Relaxed structures from a DFT study of a free-standing 1.84 nm thick (010) film of NiSi (Pnma); 11 atomic layers, with 3.5 F atoms/nm² adsorbed in an ordered layer on the top face

They can include metastable forms, forms that only their symmetry keeps from distorting, and reference structures, such as a clean host or a free molecule. Many lattices were held, and may come from another functional.

A film (1 F, 22 Ni and 22 Si atoms), relaxed in PBEsol:
45
Lattice="5.1166 0 0 0 5.5713 0 0 0 31.7" pbc="T T F"
Si 3.449 3.186 7.583
Si 0.891 5.188 7.588
Ni 2.623 1.061 7.652
Ni 0.063 1.74 7.659
Si 4.175 0.477 9.192
Si 1.622 2.323 9.19
Ni 5.069 3.85 9.198
Ni 2.511 4.521 9.198
Si 3.471 3.26 10.845
Si 0.915 5.118 10.84
Ni 2.6 1.054 10.878
Ni 0.042 1.752 10.871
Si 4.196 0.473 12.516
Si 1.636 2.336 12.517
Ni 5.063 3.846 12.512
Ni 2.504 4.534 12.52
Ni 2.6 1.06 14.176
Ni 0.042 1.752 14.174
Si 3.475 3.269 14.177
Si 0.913 5.115 14.176
Si 4.198 0.486 15.843
Si 1.632 2.333 15.837
Ni 5.068 3.848 15.843
Ni 2.511 4.541 15.837
Ni 2.598 1.064 17.494
Ni 0.042 1.757 17.514
Si 3.481 3.277 17.505
Si 0.912 5.111 17.512
Si 4.189 0.481 19.161
Si 1.641 2.343 19.161
Ni 5.062 3.857 19.201
Ni 2.505 4.543 19.156
Ni 2.618 1.072 20.815
Ni 0.033 1.758 20.8
Si 3.439 3.272 20.84
Si 0.939 5.163 20.822
Ni 5.078 3.85 22.366
Si 1.618 2.316 22.484
Ni 2.505 4.537 22.541
Si 4.164 0.537 22.562
Ni 2.576 1.077 24.116
Ni 0.113 1.73 24.141
Si 3.564 3.223 24.065
Si 0.821 5.082 24.088
F 1.47 2.022 25.538

A film (1 F, 22 Ni and 22 Si atoms), relaxed in PBEsol:
45
Lattice="5.1166 0 0 0 5.5713 0 0 0 31.7" pbc="T T F"
Si 3.446 3.182 7.592
Si 0.89 5.189 7.596
Ni 2.621 1.058 7.662
Ni 0.061 1.738 7.665
Si 4.174 0.475 9.199
Si 1.618 2.322 9.197
Ni 5.067 3.848 9.202
Ni 2.509 4.52 9.203
Si 3.47 3.256 10.848
Si 0.911 5.109 10.849
Ni 2.596 1.048 10.882
Ni 0.038 1.746 10.881
Si 4.191 0.461 12.52
Si 1.632 2.33 12.521
Ni 5.057 3.837 12.525
Ni 2.498 4.526 12.524
Ni 2.593 1.047 14.175
Ni 0.034 1.739 14.177
Si 3.465 3.255 14.183
Si 0.908 5.102 14.187
Si 4.18 0.474 15.843
Si 1.624 2.309 15.845
Ni 5.059 3.83 15.848
Ni 2.502 4.523 15.849
Ni 2.587 1.044 17.514
Ni 0.027 1.736 17.514
Si 3.457 3.244 17.506
Si 0.897 5.103 17.506
Si 4.174 0.463 19.179
Si 1.613 2.315 19.175
Ni 5.042 3.83 19.164
Ni 2.488 4.518 19.154
Ni 2.575 1.039 20.825
Ni 0.017 1.736 20.831
Si 3.449 3.266 20.846
Si 0.899 5.099 20.824
Si 4.168 0.404 22.463
Si 1.605 2.354 22.454
Ni 5.049 3.85 22.478
Ni 2.458 4.516 22.525
Ni 2.608 1.059 23.933
Ni 0.05 1.709 23.905
Si 3.457 3.135 24.024
Si 0.887 5.176 24.15
F 0.706 4.529 25.634

A film (1 F, 22 Ni and 22 Si atoms), relaxed in r2SCAN:
45
Lattice="5.1166 0 0 0 5.5713 0 0 0 31.7" pbc="T T F"
Si 3.493 3.132 7.607
Si 0.933 5.156 7.605
Ni 2.662 1.021 7.683
Ni 0.105 1.697 7.681
Si 4.226 0.425 9.207
Si 1.667 2.291 9.209
Ni 0.002 3.816 9.218
Ni 2.56 4.471 9.216
Ni 2.639 1.017 10.898
Ni 0.08 1.699 10.899
Si 3.513 3.207 10.867
Si 0.956 5.08 10.868
Si 4.243 0.414 12.54
Si 1.685 2.299 12.541
Ni 5.111 3.803 12.541
Ni 2.554 4.482 12.542
Ni 2.64 1.015 14.194
Ni 0.082 1.698 14.194
Si 3.516 3.209 14.203
Si 0.956 5.075 14.201
Si 4.241 0.428 15.861
Si 1.681 2.282 15.86
Ni 0.005 3.8 15.866
Ni 2.563 4.482 15.866
Ni 2.64 1.012 17.529
Ni 0.083 1.697 17.529
Si 3.511 3.203 17.522
Si 0.955 5.081 17.523
Si 4.238 0.417 19.188
Si 1.682 2.288 19.192
Ni 5.114 3.8 19.17
Ni 2.553 4.48 19.18
Ni 2.636 1.013 20.845
Ni 0.077 1.694 20.837
Si 3.519 3.205 20.838
Si 0.952 5.055 20.862
Si 4.233 0.379 22.478
Si 1.68 2.344 22.489
Ni 5.089 3.801 22.544
Ni 2.562 4.456 22.494
Ni 2.674 1.031 23.918
Ni 0.117 1.681 23.95
Si 0.965 5.183 24.041
Si 3.512 3.127 24.167
F 3.331 3.779 25.638
